Relaxed surfaces of CsEu2F7 (C2/m)

Miller indices refer to the conventional cell with roughly a = 13.6 Å, b = 8.8 Å, c = 6.8 Å, beta = 116.8°. A slab's termination, or an adsorbate's site, needn't be the most stable one. Unless it was free, the lattice is the bulk crystal's, which may come from another functional.

A (100) slab (4 Cs, 8 Eu and 28 F atoms, net moment 48 μB), relaxed in r2SCAN+rVV10:
40
Lattice="6.808 0 0 0 8.7999 0 0 0 28.4799" pbc="T T F"
F 5.733 1.695 8.266
F 5.733 7.105 8.266
Cs 1.302 0 8.618
F 2.719 2.248 10.167
Eu 4.99 2.183 10.164
F 5.318 4.4 10.191
F 2.719 6.552 10.167
Eu 4.99 6.617 10.164
F 4.509 0 10.503
F 0.157 1.65 11.105
F 0.157 7.15 11.105
F 4.252 2.46 12.29
F 4.252 6.34 12.29
Eu 1.956 2.201 12.36
F 1.637 4.4 12.354
Eu 1.956 6.599 12.36
F 2.276 0 12.588
Cs 5.007 0 14.002
F 0.36 2.071 13.961
F 0.36 6.729 13.961
F 2.838 2.329 14.519
Cs 5 4.4 14.478
F 2.838 6.471 14.519
F 0.922 4.4 15.891
F 1.561 0 16.126
Eu 1.242 2.199 16.12
Eu 1.242 6.601 16.12
F 5.754 1.94 16.189
F 5.754 6.86 16.189
F 3.041 2.75 17.374
F 3.041 6.05 17.374
F 5.497 4.4 17.976
F 4.688 0 18.289
F 0.479 2.152 18.313
Eu 5.016 2.217 18.316
F 0.479 6.648 18.313
Eu 5.016 6.583 18.316
Cs 1.896 4.4 19.862
F 4.273 2.705 20.214
F 4.273 6.095 20.214

A (20-1) slab (4 Cs, 8 Eu and 28 F atoms, net moment 48 μB), relaxed in r2SCAN+rVV10:
40
Lattice="8.3382 0 0 -3.6946 7.475 0 0 0 28.0949" pbc="T T F"
Cs 5.646 1.893 8.393
F 0.126 1.062 8.544
F 3.032 0.702 9.821
F 1.815 6.868 9.891
F -0.658 3.255 9.991
F 5.257 4.417 9.96
F 2.362 3.673 10.079
Eu 1.073 1.784 10.326
Eu 3.46 5.529 10.642
F 4.615 7.379 11.067
F 5.453 1.826 11.486
Eu 4.146 0.024 11.735
Eu -1.809 3.748 11.894
F -0.923 5.776 12.109
F 2.377 1.319 12.225
F 0.104 2.634 12.313
F 2.052 5.958 12.332
F 4.525 4.752 12.455
Cs 0.11 0.078 13.978
F 4.394 0.331 13.972
F 6.388 3.331 14.123
Cs 2.334 3.584 14.116
F 2.562 6.385 15.64
F 2.339 1.028 15.782
F 5.035 5.179 15.762
F 0.067 2.343 15.87
F -0.328 5.361 15.985
Eu 0.558 7.388 16.201
Eu -1.702 3.638 16.36
F 5.328 1.836 16.609
F 2.472 3.758 17.028
Eu 3.627 5.608 17.453
Eu 1.371 1.878 17.769
F -3.613 7.464 18.016
F 3.101 0.406 18.104
F 1.83 6.72 18.135
F 5.272 4.269 18.204
F -0.588 2.96 18.273
F 2.318 2.6 19.551
Cs 5.136 1.769 19.702

A (40-1) slab (8 Cs, 16 Eu and 56 F atoms, net moment 96 μB), relaxed in r2SCAN+rVV10:
80
Lattice="8.7999 0 0 -4.4 12.0691 0 0 0 30.1298" pbc="T T F"
F 2.175 2.828 8.683
F 6.502 2.865 8.745
F -3.614 11.932 8.829
F -2.335 6.824 8.898
F 2.309 6.762 8.881
F -0.04 4.9 9.398
Cs 4.491 9.011 9.643
Eu 2.172 4.815 9.779
Eu 6.574 4.892 9.817
F 4.348 0.983 9.997
Eu 2.027 1.039 10.106
F 4.379 4.954 10.221
Cs -0.004 8.335 10.171
Eu 6.54 1.207 10.271
F -0.126 1.541 10.738
F 2.41 11.063 10.703
F -2.003 10.91 10.786
F 2.242 3.13 11.251
F 6.442 3.202 11.348
F 1.619 5.959 11.643
F -1.605 6.008 11.657
F 2.436 8.628 12.03
F -2.511 8.62 12.101
F 2.208 0.798 12.429
F 6.222 0.797 12.477
F 0.04 10.272 12.836
Eu -2.146 10.714 13.081
Eu 2.215 10.698 13.062
F 4.422 10.944 13.207
Cs -0.015 2.708 13.388
Cs 4.28 2.819 13.451
F 4.415 6.568 13.463
Eu -2.185 6.95 13.623
Eu 2.216 6.923 13.578
F 0.022 7.242 13.892
F 6.802 4.763 14.227
F 1.967 4.764 14.251
F -2.239 9.026 14.618
F 2.364 8.999 14.563
F 1.839 11.703 15.066
F -1.839 11.802 15.064
F 6.639 2.411 15.512
F 2.036 2.437 15.566
F -2.402 6.673 15.902
F 2.433 6.673 15.879
F 4.378 4.195 16.238
Eu 6.585 4.487 16.507
Eu 2.184 4.513 16.552
F -0.015 4.868 16.666
Cs 0.12 8.618 16.679
Cs 4.415 8.728 16.742
F -0.022 0.493 16.922
Eu 6.545 0.723 17.049
Eu 2.185 0.738 17.068
F 4.36 1.165 17.294
F -1.822 10.64 17.653
F 2.192 10.639 17.7
F 6.911 2.816 18.029
F 1.964 2.809 18.099
F 6.005 5.429 18.473
F 2.781 5.478 18.487
F -2.042 8.235 18.782
F 2.158 8.307 18.878
F 6.403 0.526 19.344
F 1.99 0.374 19.426
F 4.526 9.895 19.392
F 0.021 6.483 19.908
Eu -2.14 10.229 19.859
Cs 4.404 3.101 19.959
Eu 2.373 10.398 20.023
F 0.052 10.454 20.133
Eu -2.174 6.545 20.313
Eu 2.228 6.622 20.351
Cs -0.091 2.425 20.487
F 4.44 6.537 20.732
F 6.735 4.612 21.231
F 2.091 4.675 21.248
F 3.614 11.574 21.301
F -2.102 8.571 21.384
F 2.225 8.609 21.447
